Relaxed structures: Ba3Ga2Si2

In Ba3Ga2Si2, one Si atom in 10 was replaced by Al, Ge or In. All runs used one cell of 35 atoms, in which the atoms and the lattice relaxed.

Ba3Ga2Si2 (C2/m), relaxed in r2SCAN:
{"group": "C2/m", "cell": {"a": 6.633, "b": 19.771, "c": 4.265, "beta": 130.01}, "sites": [["Ba", "2a", 0, 0, 0], ["Ba", "4h", 0, 0.1831, 0.5], ["Ga", "4g", 0, 0.4371, 0], ["Si", "4h", 0, 0.3686, 0.5]]}

Ba3Ga2Si2 (started in C2/m), relaxed in PBEsol (doubtful: it relaxed to a cell whose proportions differ from the given one's by over 8%):
{"group": "Immm", "cell": {"a": 4.21, "b": 4.962, "c": 19.596}, "sites": [["Ba", "2a", 0, 0, 0], ["Ba", "4j", 0, 0.5, 0.3154], ["Ga", "4i", 0, 0, 0.4365], ["Si", "4j", 0, 0.5, 0.1324]]}

Al substituting for Si in Ba3Ga2Si2 (C2/m), 1 in 10, relaxed in r2SCAN:
35
Lattice="8.5778 5.0817 0 4.2909 -10.1668 0 -6.4343 2.5425 -9.9518" pbc="T T T"
Ba 2.15 -2.542 -9.919
Ba 6.43 -2.531 -9.945
Ba -2.141 2.53 -9.945
Ba 2.139 2.541 -9.919
Ga 0.005 -5.051 -8.708
Ga -4.294 -0.031 -8.708
Ga -0.023 -0.017 -8.699
Ga 4.312 0.016 -8.699
Ga -0.001 5.083 -8.709
Si 2.157 -5.063 -7.355
Si 2.132 5.062 -7.355
Si -2.154 -0.015 -7.331
Si 2.145 0 -7.345
Si 6.443 0.014 -7.331
Ba 0.001 -7.625 -6.392
Ba 0.006 -2.546 -6.317
Ba 4.31 -2.535 -6.315
Ba -0.02 2.534 -6.315
Ba 4.284 2.545 -6.317
Ba 2.183 -5.057 -3.652
Ba 6.397 -5.111 -3.652
Ba 2.145 0 -3.631
Ba 6.393 0.029 -3.646
Ba 6.474 5.052 -3.646
Si 4.327 -7.637 -2.585
Si -0.004 -2.551 -2.588
Si 4.254 -2.531 -2.585
Al 8.579 -2.543 -2.642
Si 4.293 2.551 -2.588
Ga 6.409 -2.536 -1.25
Ga 10.749 -2.549 -1.25
Ga 6.455 -7.639 -1.245
Ga 2.125 -2.529 -1.245
Ga 6.434 2.54 -1.238
Ba 4.29 -5.084 -0.015

Al substituting for Si in Ba3Ga2Si2 (C2/m), 1 in 10, relaxed in PBEsol (doubtful: it relaxed to a cell whose proportions differ from the given one's by over 8%):
35
Lattice="8.4596 4.9627 0 4.2323 -9.9298 0 -6.346 2.4835 -9.8552" pbc="T T T"
Ba 2.121 -2.482 -9.826
Ba 6.343 -2.473 -9.848
Ba -2.113 2.472 -9.848
Ba 2.109 2.481 -9.826
Ga 0.006 -4.933 -8.608
Ga -4.235 -0.031 -8.608
Ga -0.02 -0.02 -8.596
Ga 4.25 0.019 -8.596
Ga -0.001 4.964 -8.61
Si 2.127 -4.943 -7.263
Si 2.115 0 -7.255
Si 2.103 4.942 -7.263
Si -2.125 -0.017 -7.239
Si 6.355 0.016 -7.239
Ba 0.002 -7.447 -6.3
Ba 0.007 -2.486 -6.217
Ba 4.253 -2.476 -6.219
Ba -0.023 2.475 -6.219
Ba 4.224 2.485 -6.217
Ba 6.304 -4.991 -3.652
Ba 2.158 -4.94 -3.652
Ba 2.115 0 -3.636
Ba 6.298 0.031 -3.645
Ba 6.392 4.931 -3.645
Si 4.266 -7.461 -2.584
Si -0.005 -2.497 -2.586
Si 4.196 -2.47 -2.584
Al 8.461 -2.484 -2.631
Si 4.235 2.496 -2.586
Ga 6.367 -7.463 -1.25
Ga 2.096 -2.468 -1.25
Ga 6.311 -2.477 -1.247
Ga 10.611 -2.491 -1.247
Ga 6.345 2.481 -1.241
Ba 4.231 -4.965 -0.016

Ge substituting for Si in Ba3Ga2Si2 (C2/m), 1 in 10, relaxed in r2SCAN:
35
Lattice="8.5432 5.08 0 4.2727 -10.162 0 -6.408 2.541 -9.8882" pbc="T T T"
Ba -2.136 -2.54 -9.879
Ba -6.404 2.537 -9.884
Ba -2.14 2.545 -9.884
Ga 0.002 -5.079 -8.644
Ga -4.273 -0.002 -8.644
Ga -0.002 0 -8.638
Ga 4.274 0 -8.638
Ga 0 5.081 -8.645
Si 2.138 -5.079 -7.29
Si -2.138 -0.001 -7.286
Si 2.136 0 -7.29
Si 6.41 0.001 -7.286
Si 2.134 5.078 -7.29
Ba 0.001 -7.621 -6.276
Ba 0.002 -2.541 -6.267
Ba 4.273 -2.542 -6.269
Ba -0.001 2.541 -6.269
Ba 4.27 2.541 -6.267
Ba 2.14 -5.079 -3.621
Ba 6.404 -5.084 -3.621
Ba 2.136 0 -3.62
Ba 6.401 0.004 -3.621
Ba 6.414 5.076 -3.621
Si 4.282 -7.623 -2.598
Si -0.001 -2.542 -2.598
Si 4.262 -2.54 -2.598
Ge 8.544 -2.541 -2.644
Si 4.272 2.542 -2.598
Ga 6.412 -7.619 -1.243
Ga 2.132 -2.543 -1.243
Ga 6.379 -2.54 -1.234
Ga 10.709 -2.543 -1.234
Ga 6.408 2.54 -1.244
Ba 8.545 -5.076 -0.005
Ba 8.542 -0.006 -0.005

Ge substituting for Si in Ba3Ga2Si2 (C2/m), 1 in 10, relaxed in PBEsol (doubtful: it relaxed to a cell whose proportions differ from the given one's by over 8%):
35
Lattice="8.4339 4.9644 0 4.2168 -9.9285 0 -6.3253 2.4821 -9.8025" pbc="T T T"
Ba -2.108 -2.482 -9.794
Ba -6.321 2.478 -9.799
Ba -2.112 2.486 -9.799
Ga 0.001 -4.961 -8.558
Ga -4.218 -0.003 -8.558
Ga -0.002 0 -8.551
Ga 4.219 0 -8.551
Ga 0 4.964 -8.558
Si 2.11 -4.961 -7.209
Si -2.11 -0.002 -7.205
Si 2.108 0 -7.207
Si 6.327 0.002 -7.205
Si 2.107 4.961 -7.209
Ba 0 -7.446 -6.196
Ba 0.002 -2.483 -6.183
Ba 4.218 -2.483 -6.185
Ba -0.001 2.483 -6.185
Ba 4.215 2.483 -6.183
Ba 2.115 -4.959 -3.619
Ba 6.319 -4.969 -3.619
Ba 2.108 0 -3.617
Ba 6.316 0.007 -3.619
Ba 6.335 4.958 -3.619
Si 4.225 -7.448 -2.594
Si -0.001 -2.485 -2.592
Si 4.208 -2.48 -2.594
Ge 8.434 -2.482 -2.638
Si 4.218 2.485 -2.592
Ga 6.329 -7.444 -1.243
Ga 2.105 -2.485 -1.243
Ga 6.298 -2.481 -1.234
Ga 10.569 -2.483 -1.234
Ga 6.325 2.482 -1.244
Ba 8.435 -4.96 -0.003
Ba 8.433 -0.004 -0.003

In substituting for Si in Ba3Ga2Si2 (C2/m), 1 in 10, relaxed in r2SCAN:
35
Lattice="8.6118 5.0868 0 4.3083 -10.1778 0 -6.46 2.5455 -9.964" pbc="T T T"
Ba -2.153 -2.544 -9.959
Ba 2.161 -2.534 -9.939
Ba 6.464 -2.544 -9.948
Ba -2.158 2.543 -9.948
Ba 2.145 2.533 -9.939
Ga 0.009 -5.048 -8.719
Ga -4.314 -0.039 -8.719
Ga -0.03 -0.018 -8.697
Ga 4.336 0.017 -8.697
Ga -0.001 5.089 -8.723
Si 2.171 -5.061 -7.367
Si 2.153 0 -7.355
Si 2.135 5.061 -7.367
Si -2.167 -0.02 -7.334
Si 6.473 0.019 -7.334
Ba 0.001 -7.633 -6.425
Ba 0.012 -2.553 -6.328
Ba 4.333 -2.537 -6.329
Ba -0.027 2.536 -6.329
Ba 4.295 2.552 -6.328
Ba 6.404 -5.134 -3.66
Ba 2.211 -5.044 -3.66
Ba 6.394 0.049 -3.655
Ba 6.525 5.037 -3.655
Ba 2.153 0 -3.629
In 8.613 -2.546 -2.744
Si 4.364 -7.652 -2.577
Si -0.004 -2.56 -2.584
Si 4.251 -2.527 -2.577
Si 4.31 2.559 -2.584
Ga 6.49 -7.643 -1.241
Ga 10.856 -2.558 -1.225
Ga 2.124 -2.536 -1.241
Ga 6.37 -2.534 -1.225
Ga 6.459 2.543 -1.238

In substituting for Si in Ba3Ga2Si2 (C2/m), 1 in 10, relaxed in PBEsol (doubtful: it relaxed to a cell whose proportions differ from the given one's by over 8%):
35
Lattice="8.4948 4.9682 0 4.2506 -9.942 0 -6.3727 2.4869 -9.8705" pbc="T T T"
Ba 6.379 -2.487 -9.853
Ba -2.131 2.486 -9.853
Ba 2.133 -2.475 -9.844
Ba 2.115 2.473 -9.844
Ga 0.008 -4.926 -8.624
Ga -4.254 -0.044 -8.624
Ga -0.026 -0.02 -8.596
Ga 4.274 0.018 -8.596
Ga -0.001 4.97 -8.627
Si 2.14 -4.941 -7.279
Si 2.124 -0.001 -7.264
Si 2.108 4.94 -7.279
Si -2.138 -0.023 -7.247
Si 6.386 0.021 -7.247
Ba 0.002 -7.456 -6.343
Ba 0.012 -2.492 -6.23
Ba 4.277 -2.478 -6.236
Ba -0.029 2.477 -6.236
Ba 4.236 2.491 -6.23
Ba 6.31 -5.017 -3.66
Ba 2.189 -4.927 -3.66
Ba 6.297 0.053 -3.654
Ba 6.446 4.914 -3.654
Ba 2.124 -0.001 -3.633
In 8.497 -2.487 -2.728
Si 4.302 -7.478 -2.58
Si -0.004 -2.51 -2.582
Si 4.197 -2.465 -2.58
Si 4.252 2.509 -2.582
Ga 6.402 -7.468 -1.246
Ga 2.097 -2.475 -1.246
Ga 6.278 -2.474 -1.221
Ga 10.716 -2.501 -1.221
Ga 6.371 2.484 -1.24
Ba 4.249 -4.972 0
